Relaxed surfaces of W3Mo4Nb2 (I4/mmm)

Miller indices refer to the conventional cell with roughly a = 3.2 Å, c = 28.7 Å. A slab's termination, or an adsorbate's site, needn't be the most stable one. Unless it was free, the lattice is the bulk crystal's, which may come from another functional.

A (001) slab (4 Mo, 2 Nb and 3 W atoms), relaxed in r2SCAN with the first 3 atoms held:
9
Lattice="3.1838 0 0 0 3.1838 0 0 0 27.5006" pbc="T T F"
Mo 1.592 1.592 12.2
W 0 0 13.757
W 1.592 1.592 15.342
Mo 0 0 7.526
Mo 1.592 1.592 8.88
Nb 0 0 10.566
W 0 0 16.921
Mo 1.592 1.592 18.502
Nb 0 0 20.007

A (110) slab (20 Mo, 10 Nb and 15 W atoms), relaxed in r2SCAN:
45
Lattice="4.5026 0 0 -2.2513 14.3749 0 0 0 23.7852" pbc="T T F"
Mo 0 3.097 7.439
Nb 2.251 4.728 7.369
Nb 0 9.647 7.369
Mo 2.251 11.278 7.439
W 0 0 7.501
W 2.251 1.557 7.53
Mo 0 6.448 7.481
Mo 2.251 7.927 7.481
W 0 12.818 7.53
Mo 2.251 3.158 9.631
Nb 0 4.778 9.61
Mo 2.251 6.42 9.626
Mo 0 7.955 9.626
Nb 2.251 9.597 9.61
Mo 0 11.217 9.631
W 2.251 0 9.669
W 0 1.594 9.657
W 2.251 12.781 9.657
W 0 0 11.893
W 2.251 1.596 11.893
Mo 0 3.16 11.893
Nb 2.251 4.776 11.893
Mo 0 6.424 11.893
Mo 2.251 7.951 11.893
Nb 0 9.599 11.893
Mo 2.251 11.215 11.893
W 0 12.779 11.893
W 2.251 0 14.116
W 0 1.594 14.128
W 2.251 12.781 14.128
Mo 2.251 3.158 14.154
Nb 0 4.778 14.175
Mo 2.251 6.42 14.159
Mo 0 7.955 14.159
Nb 2.251 9.597 14.175
Mo 0 11.217 14.154
W 0 0 16.284
W 2.251 1.557 16.255
Mo 0 3.097 16.346
Mo 0 6.448 16.305
Mo 2.251 7.927 16.305
Mo 2.251 11.278 16.346
W 0 12.818 16.255
Nb 2.251 4.728 16.416
Nb 0 9.647 16.416

A (109) slab (20 Mo, 10 Nb and 15 W atoms), relaxed in r2SCAN:
45
Lattice="3.1838 0 0 -1.5919 20.2955 0 0 0 23.8744" pbc="T T F"
Nb 1.592 4.486 7.403
Nb 0 11.337 7.411
Mo 0.001 2.192 7.476
Mo 0 6.821 7.527
Mo 1.592 9.009 7.481
Mo 1.592 13.615 7.514
W 0.001 15.812 7.574
W 1.592 18.028 7.554
W 0.001 20.265 7.576
Mo 1.592 6.745 9.621
Nb 1.593 2.261 9.671
Mo -0.001 4.542 9.666
Nb 0 9.075 9.651
Mo 1.591 11.347 9.668
W 0 13.551 9.683
W 1.592 15.793 9.719
W 0 18.038 9.73
Mo 1.592 20.274 9.694
Mo 1.592 4.504 11.901
Nb 0 6.804 11.909
Mo 1.592 9.09 11.924
W 0 11.316 11.908
W 1.592 13.553 11.937
Nb 1.592 0.006 11.965
Mo 0 2.306 11.974
W 0 15.79 11.966
Mo 1.592 18.015 11.95
W 0 9.068 14.145
Mo 1.592 2.268 14.209
Nb -0.001 4.549 14.204
Mo 1.591 6.832 14.181
W 1.592 11.313 14.155
W 0 13.555 14.192
Mo 1.592 15.759 14.207
Nb 0 18.03 14.223
Mo 0 0.065 14.253
W -0.001 6.841 16.298
W 1.591 9.077 16.321
W -0.001 11.294 16.301
Mo 0 20.284 16.347
Mo 1.591 4.618 16.399
Mo 1.592 13.491 16.36
Mo 1.592 18.097 16.393
Nb 0 2.324 16.471
Nb 0 15.769 16.464

A (107) slab (20 Mo, 10 Nb and 15 W atoms), relaxed in r2SCAN:
45
Lattice="3.1838 0 0 -1.5919 18.1883 0 0 0 27.0398" pbc="T T F"
Mo -0.001 4.874 7.538
Nb 1.591 2.783 7.639
Mo 0 0.493 8.008
W 0 16.502 8.377
W 1.591 14.284 8.627
W -0.001 12.094 8.91
Mo 1.591 9.924 9.098
Nb -0.002 7.684 9.215
Mo 1.591 5.306 9.522
Mo 0 3.112 9.912
Nb 1.592 0.845 10.164
Mo 1.592 16.765 10.471
W 0 14.55 10.79
W 1.592 12.327 11.049
W 0 10.103 11.277
Mo 1.592 7.919 11.51
Nb 0 5.664 11.781
Mo 1.592 3.367 12.086
Mo 0 1.174 12.438
Nb 0 17.065 12.721
Mo 1.592 14.801 12.999
W 0 12.605 13.294
W 1.592 10.386 13.52
W 0 8.167 13.746
Mo 1.592 5.971 14.041
Nb 0 3.706 14.319
Mo 1.592 1.409 14.602
Mo 1.592 17.405 14.954
Nb 0 15.107 15.259
Mo 1.592 12.853 15.53
W 0 10.669 15.762
W 1.592 8.444 15.991
W 0 6.222 16.25
Mo 1.592 4.006 16.568
Nb 0 1.738 16.876
Mo 0 17.66 17.128
Mo 1.593 15.465 17.518
Nb 0.002 13.088 17.824
Mo 1.593 10.848 17.942
W 0.001 8.678 18.13
W 1.593 6.488 18.413
W 0 4.269 18.663
Mo 1.592 2.09 19.032
Nb 1.593 17.989 19.401
Mo 0.001 15.898 19.502

A (112) slab (20 Mo, 10 Nb and 15 W atoms), relaxed in r2SCAN with the first 17 atoms held:
45
Lattice="4.5026 0 0 0 14.5501 0 0 0 25.645" pbc="T T F"
W 0 13.853 10.845
W 2.251 0.869 11.09
Mo 0 2.407 11.331
Nb 2.251 4.015 11.582
Mo 0 5.649 11.838
Mo 2.251 7.159 12.075
Nb 0 8.794 12.331
Mo 2.251 10.401 12.583
W 0 11.94 12.824
W 2.251 13.505 13.069
W 0 0.521 13.314
Mo 2.251 2.059 13.555
Nb 0 3.666 13.807
Mo 2.251 5.301 14.063
Mo 0 6.811 14.299
Nb 2.251 8.445 14.555
Mo 0 10.053 14.807
Mo 0 6.524 7.602
Mo 2.251 7.894 7.79
Nb 0 9.576 7.9
Mo 2.251 11.152 8.187
W 0 12.66 8.507
W 2.251 14.183 8.716
W 0 1.186 8.996
Mo 2.251 2.702 9.139
Nb 0 4.34 9.332
Mo 2.251 5.985 9.576
Mo 0 7.514 9.848
Nb 2.251 9.146 10.085
Mo 0 10.748 10.347
W 2.251 12.285 10.609
W 2.251 11.587 15.024
W 0 13.153 15.263
W 2.251 0.177 15.527
Mo 0 1.723 15.787
Nb 2.251 3.357 16.127
Mo 0 4.967 16.242
Mo 2.251 6.457 16.436
Nb 0 8.108 16.77
Mo 2.251 9.741 16.977
W 0 11.265 17.131
W 2.251 12.791 17.404
W 0 14.328 17.605
Mo 2.251 1.251 17.905
Nb 0 2.805 18.103

A (105) slab (16 Mo, 8 Nb and 12 W atoms), relaxed in r2SCAN:
36
Lattice="3.1838 0 0 -1.5919 16.4315 0 0 0 26.1799" pbc="T T F"
Mo 1.592 5.837 7.604
Nb 0 3.789 8.015
W 0 10.674 8.47
Mo 1.592 1.578 8.706
W 1.592 8.71 8.942
Mo 1.592 15.978 9.319
W 0 6.514 9.553
Nb 0 13.744 9.729
Mo 1.592 4.395 10.224
Mo 1.592 11.503 10.365
Nb 0 2.231 10.818
W 0 9.302 11.081
Mo 1.592 0.008 11.406
W 1.592 7.157 11.708
Mo 1.592 14.348 11.986
W 0 5.007 12.346
Nb 0 12.139 12.547
Mo 1.592 2.867 13.002
Mo 1.592 9.947 13.178
Nb 0 0.674 13.633
W 0 7.806 13.833
Mo 0 14.897 14.194
W 1.592 5.656 14.472
Mo 1.592 12.805 14.774
W 0 3.511 15.099
Nb 0 10.582 15.362
Mo 1.592 1.31 15.815
Mo 1.592 8.418 15.956
Nb 1.592 15.501 16.451
W 0 6.299 16.627
Mo 0 13.267 16.861
W 1.592 4.103 17.238
Mo 1.592 11.235 17.474
W 0 2.14 17.71
Nb 0 9.025 18.165
Mo 1.592 6.976 18.576

A (103) slab (16 Mo, 8 Nb and 12 W atoms), relaxed in r2SCAN:
36
Lattice="3.1838 0 0 -1.5919 15.1475 0 0 0 25.8666" pbc="T T F"
Mo 0 5.05 7.611
Mo 1.592 10.133 7.593
W 0 14.985 7.636
Nb 1.592 3.083 8.319
Nb 0 8.186 8.321
W 1.592 13.133 8.453
Mo 0 0.979 9.35
Mo 1.592 6.04 9.382
W 0 11.105 9.438
Mo 0 4.083 10.428
Mo 1.592 9.133 10.441
W 0 14.114 10.455
Nb 1.592 2.021 11.392
Nb 0 7.097 11.42
W 1.592 12.12 11.448
Mo 1.592 5.035 12.422
W 0 10.116 12.433
Mo 1.592 15.135 12.408
Mo 0 3.085 13.444
W 0 13.152 13.433
Mo 1.592 8.133 13.458
Nb 1.592 1.023 14.447
W 1.592 11.148 14.419
Nb 0 6.1 14.474
Mo 1.592 4.038 15.438
W 0 9.154 15.412
Mo 1.592 14.136 15.426
W 0 12.163 16.429
Mo 0 2.08 16.485
Mo 1.592 7.142 16.517
W 1.592 10.136 17.413
Nb 0 5.038 17.547
Nb 0 15.083 17.546
W 0 8.284 18.231
Mo 1.592 3.071 18.255
Mo 1.592 13.135 18.274

A (114) slab (20 Mo, 10 Nb and 15 W atoms), relaxed in r2SCAN:
45
Lattice="4.5026 0 0 2.2513 15.0636 0 0 0 25.2517" pbc="T T F"
Mo 2.251 9.596 7.558
Nb 4.503 2.598 7.775
W 4.503 10.923 8.06
Mo 2.251 4.152 8.238
W 2.251 12.415 8.507
Mo 4.502 5.541 8.631
W 4.503 13.864 8.931
Nb 2.251 7.2 8.992
Mo 4.503 0.317 9.284
Mo 4.503 8.696 9.482
Nb 2.251 1.818 9.662
W 2.251 10.193 10.001
Mo 4.503 3.418 10.219
W 4.503 11.702 10.517
Mo 2.251 4.881 10.682
W 2.251 13.222 10.995
Nb 4.503 6.46 11.141
Mo 4.502 14.697 11.439
Mo 2.251 7.997 11.631
Nb 4.503 1.187 11.904
W 4.503 9.495 12.117
Mo 2.251 2.764 12.39
W 2.251 11.026 12.626
Mo 4.503 4.225 12.862
W 4.502 12.557 13.134
Nb 2.251 5.801 13.348
Mo 2.251 14.055 13.621
Mo 4.503 7.355 13.813
Nb 2.251 0.528 14.111
W 2.251 8.83 14.257
Mo 4.502 2.108 14.57
W 4.503 10.35 14.734
Mo 2.251 3.57 15.033
W 2.251 11.859 15.251
Nb 4.503 5.17 15.59
Mo 4.502 13.356 15.77
Mo 2.251 6.671 15.968
W 4.503 8.188 16.32
Nb 2.251 14.852 16.26
Mo 2.252 1.448 16.621
W 2.251 9.637 16.745
Mo 4.502 2.836 17.014
W 4.502 11.129 17.192
Nb 2.251 4.39 17.477
Mo 2.251 12.456 17.694

A (219) slab (32 Mo, 16 Nb and 24 W atoms), relaxed in r2SCAN:
72
Lattice="7.1193 0 0 -2.1358 15.7382 0 0 0 23.9264" pbc="T T F"
Nb 3.506 5.713 7.517
Nb 2.814 11.025 7.519
W 4.218 0.553 7.64
W 6.328 2.245 7.65
Mo 1.374 3.9 7.581
Mo 5.672 7.625 7.582
Mo 0.669 9.217 7.597
Mo 4.978 12.91 7.562
W -0.058 14.565 7.646
W 1.407 1.131 8.743
W 3.537 2.881 8.745
Mo 5.662 4.59 8.704
Nb 0.692 6.357 8.653
Mo 2.817 8.172 8.694
Mo 4.971 9.859 8.718
Nb 0 11.654 8.655
Mo 2.128 13.43 8.69
W 4.271 15.146 8.732
W 0.736 3.496 10.007
Mo 2.86 5.213 9.984
Nb 5.002 6.99 9.978
Mo 0.02 8.784 9.989
Mo 2.158 10.475 9.997
Nb 4.296 12.267 9.989
Mo -0.685 14.026 10.031
W 3.588 0.011 10.051
W 5.72 1.757 10.05
W 0.725 0.581 11.319
W 2.851 2.322 11.302
W 4.988 4.069 11.278
Mo 0 5.776 11.274
Nb 2.134 7.553 11.275
Mo 4.273 9.356 11.281
Mo -0.704 11.034 11.31
Nb 1.433 12.825 11.295
Mo 3.571 14.603 11.306
W 4.979 1.148 12.648
W -0.004 2.896 12.625
W 2.123 4.636 12.608
Mo 4.26 6.352 12.621
Nb -0.721 8.13 12.631
Mo 1.415 9.921 12.616
Mo 3.558 11.6 12.646
Nb -1.422 13.403 12.651
Mo 0.712 15.179 12.652
Mo 7.107 0.004 13.942
W 2.111 1.721 13.92
W 4.247 3.46 13.876
W 6.379 5.206 13.875
Mo 1.397 6.929 13.895
Nb 3.535 8.688 13.938
Mo 5.673 10.481 13.929
Mo 0.692 12.171 13.938
Nb 2.83 13.966 13.949
Mo 4.305 0.627 15.223
W 6.43 2.336 15.182
W 1.441 4.086 15.183
W 3.56 5.809 15.194
Mo 5.703 7.525 15.237
Mo 2.86 11.097 15.208
Mo 5.014 12.783 15.232
Nb 0.712 9.301 15.271
Nb 0.02 14.598 15.274
Mo 1.474 1.317 16.345
W 3.639 2.972 16.277
W 5.749 4.664 16.287
W 0.77 6.39 16.28
Mo 0.043 11.739 16.33
Mo 2.159 13.33 16.344
Mo 2.853 8.045 16.365
Nb 5.018 9.93 16.407
Nb 4.326 15.243 16.41

A (1 1 18) slab (32 Mo, 16 Nb and 24 W atoms), relaxed in r2SCAN:
72
Lattice="4.5026 0 0 0 24.843 0 0 0 23.9845" pbc="T T F"
Nb 0 4.52 7.497
Nb 0 12.899 7.518
Mo 0 1.73 7.588
Mo 0 7.33 7.608
Mo 0 10.121 7.551
Mo 0 15.692 7.641
W 0 18.358 7.698
W 0 21.049 7.694
W 0 23.757 7.715
Mo 2.251 8.238 8.65
Nb 2.251 2.728 8.677
Mo 2.251 5.54 8.714
Nb 2.251 11.085 8.656
Mo 2.251 13.89 8.749
Mo 2.251 24.751 8.738
W 2.251 16.592 8.785
W 2.251 19.31 8.795
W 2.251 22.041 8.8
Mo 0 6.457 9.95
Nb 0 0.951 10.025
Mo 0 3.737 10.013
Nb 0 9.283 9.967
Mo 0 12.068 10.003
W 0 14.783 10.037
W 0 17.522 10.101
W 0 20.264 10.118
Mo 0 22.999 10.081
Mo 2.251 4.599 11.262
Nb 2.251 7.412 11.262
Mo 2.251 10.204 11.281
W 2.251 12.93 11.284
W 2.251 15.671 11.344
Mo 2.251 1.89 11.36
W 2.251 18.414 11.388
Mo 2.251 21.142 11.368
Nb 2.251 23.937 11.365
Mo 0 2.755 12.625
Nb 0 5.552 12.619
Mo 0 8.346 12.616
W 0 11.074 12.597
W 0 13.817 12.641
Mo 0 0.046 12.722
W 0 16.559 12.7
Mo 0 19.284 12.703
Nb 0 22.076 12.723
Mo 2.251 6.49 13.903
W 2.251 9.225 13.867
W 2.251 11.967 13.884
W 2.251 14.706 13.947
Mo 2.251 0.909 13.972
Nb 2.251 3.695 13.96
Mo 2.251 17.42 13.982
Nb 2.251 20.205 14.018
Mo 2.251 23.032 14.035
Mo 0 4.738 15.246
W 0 7.447 15.184
W 0 10.178 15.189
W 0 12.896 15.2
Mo 0 15.598 15.236
Nb 0 1.918 15.307
Nb 0 18.403 15.328
Mo 0 21.25 15.335
Mo 0 23.949 15.271
W 2.251 5.732 16.269
W 2.251 8.44 16.291
W 2.251 11.131 16.286
Mo 2.251 13.796 16.343
Mo 2.251 2.916 16.397
Mo 2.251 19.367 16.433
Mo 2.251 22.159 16.377
Nb 2.251 0.125 16.487
Nb 2.251 16.589 16.467

A (118) slab (24 Mo, 12 Nb and 18 W atoms), relaxed in r2SCAN:
54
Lattice="4.5026 0 0 2.2513 16.9627 0 0 0 27.6552" pbc="T T F"
Mo 2.251 4.885 7.656
W 4.503 6.047 8.448
Nb 2.251 2.234 8.508
Mo 2.251 15.296 8.931
W 2.251 7.401 9.236
Mo 4.503 3.567 9.315
Mo 4.503 16.522 9.573
Nb 2.251 12.675 9.752
W 4.503 8.703 10.003
Nb 4.503 0.964 10.226
W 2.251 4.87 10.164
Mo 4.503 14.064 10.556
Mo 2.251 10.081 10.708
W 4.503 6.207 11.024
Mo 2.251 2.354 11.152
Nb 4.503 11.439 11.448
Mo 2.251 15.339 11.39
W 2.251 7.563 11.848
W 4.503 3.651 12.031
Nb 4.503 16.741 12.234
Mo 2.251 12.845 12.414
Mo 4.503 8.891 12.633
W 2.251 5.011 12.896
Mo 4.503 1.148 13.083
Mo 4.503 14.118 13.284
Nb 2.251 10.279 13.459
W 4.503 6.353 13.753
W 2.251 2.473 13.902
Nb 2.251 15.51 14.196
Mo 4.503 11.671 14.372
Mo 2.251 7.679 14.573
W 4.503 3.816 14.759
Mo 4.503 16.898 15.022
Mo 2.251 12.944 15.241
Nb 4.503 9.049 15.422
W 2.251 5.175 15.624
W 4.503 1.263 15.807
Nb 4.503 14.35 16.207
Mo 2.251 10.45 16.266
Mo 4.503 6.472 16.503
W 2.251 2.619 16.631
Mo 2.251 15.708 16.947
Mo 4.503 11.725 17.099
Nb 2.251 7.863 17.429
W 4.503 3.957 17.491
W 2.251 0.124 17.652
Nb 2.251 13.114 17.903
Mo 4.503 9.267 18.082
Mo 2.251 5.26 18.34
W 4.503 1.426 18.419
Mo 2.251 10.493 18.724
Nb 4.503 6.592 19.147
W 2.251 2.779 19.207
Mo 4.503 3.942 19.999

A (116) slab (24 Mo, 12 Nb and 18 W atoms), relaxed in r2SCAN with the first 18 atoms held:
54
Lattice="4.5026 0 0 0 15.8825 0 0 0 26.3415" pbc="T T F"
Nb 0 4.865 11.485
W 0 10.138 11.475
Nb 0 15.412 11.465
W 2.251 11.573 12.149
Mo 2.251 1.027 12.169
Mo 2.251 6.337 12.176
Mo 0 2.41 12.819
W 0 7.747 12.839
Mo 0 12.982 12.811
Nb 2.251 3.907 13.522
W 2.251 9.181 13.512
Nb 2.251 14.455 13.503
Mo 0 0.069 14.206
Mo 0 5.38 14.214
W 0 10.615 14.186
Mo 2.251 12.025 14.849
Mo 2.251 1.453 14.856
W 2.251 6.79 14.876
Nb 0 1.529 7.58
Nb 0 6.859 7.602
W 0 12.077 7.674
Mo 2.251 2.975 8.218
Mo 2.251 8.31 8.199
W 2.251 13.445 8.235
Mo 0 14.919 8.745
Mo 0 4.339 8.797
W 0 9.679 8.851
Nb 2.251 0.478 9.328
Nb 2.251 5.839 9.362
W 2.251 11.098 9.417
Mo 0 1.982 10.101
Mo 0 7.285 10.12
W 0 12.535 10.127
Mo 2.251 3.353 10.763
W 2.251 8.687 10.791
Mo 2.251 13.938 10.763
W 0 8.241 15.539
Nb 0 2.946 15.589
Nb 0 13.503 15.566
Mo 2.251 4.396 16.245
W 2.251 9.665 16.22
Mo 2.251 14.988 16.251
Mo 0 0.492 16.933
Mo 0 11.076 16.915
W 0 5.848 16.956
W 2.251 7.249 17.514
Nb 2.251 1.975 17.61
Nb 2.251 12.499 17.587
W 0 8.71 18.079
Mo 0 14.079 18.141
Mo 0 3.519 18.197
W 2.251 4.877 18.664
Mo 2.251 9.97 18.713
Mo 2.251 15.355 18.695

A (102) slab (28 Mo, 14 Nb and 21 W atoms), relaxed in r2SCAN with the first 25 atoms held:
63
Lattice="3.1838 0 0 0 29.4466 0 0 0 26.5044" pbc="T T F"
Nb 0 8.69 11.187
Mo 1.592 16.758 11.343
Mo 0 25.002 11.539
Nb 1.592 3.623 11.695
W 0 11.799 11.875
Mo 1.592 19.962 12.053
W 0 28.07 12.218
Mo 1.592 6.731 12.383
W 0 14.893 12.561
Nb 1.592 23.069 12.741
Mo 0 1.691 12.897
Mo 1.592 9.935 13.093
Nb 0 18.002 13.249
W 1.592 26.178 13.43
Mo 0 4.894 13.607
W 1.592 13.002 13.772
Mo 0 21.11 13.938
W 1.592 29.272 14.115
Nb 0 8.002 14.295
Mo 1.592 16.07 14.452
Mo 0 24.314 14.647
Nb 1.592 2.935 14.804
W 0 11.111 14.984
Mo 1.592 19.273 15.161
W 0 27.381 15.327
Mo 0 6.259 7.579
Nb 0 9.262 8.133
W 1.592 1.097 8.159
Nb 1.592 4.372 8.507
Mo 0 25.696 8.609
W 0 12.452 8.965
W 0 28.774 9.146
Mo 1.592 20.643 9.161
Mo 1.592 7.41 9.287
Nb 1.592 23.831 9.544
W 0 15.537 9.681
Mo 0 2.395 9.759
Mo 1.592 10.623 9.931
Nb 0 18.764 10.085
W 1.592 26.857 10.331
Mo 0 5.581 10.516
W 1.592 13.687 10.66
Mo 0 21.812 10.819
W 1.592 0.5 11.047
Mo 1.592 6.043 15.481
W 0 14.205 15.658
Nb 1.592 22.355 15.938
Mo 0 1.001 15.99
Mo 1.592 9.229 16.245
Nb 0 17.228 16.423
W 1.592 25.522 16.465
Mo 0 4.2 16.72
Mo 0 20.399 16.822
W 1.592 12.291 16.859
W 1.592 28.583 17.229
Mo 1.592 15.365 17.382
Nb 0 7.238 17.472
Mo 0 24.041 17.834
W 0 10.524 17.854
Nb 1.592 2.17 18.005
W 0 26.564 18.302
Mo 1.592 5.362 18.387
Mo 0 0.318 18.92
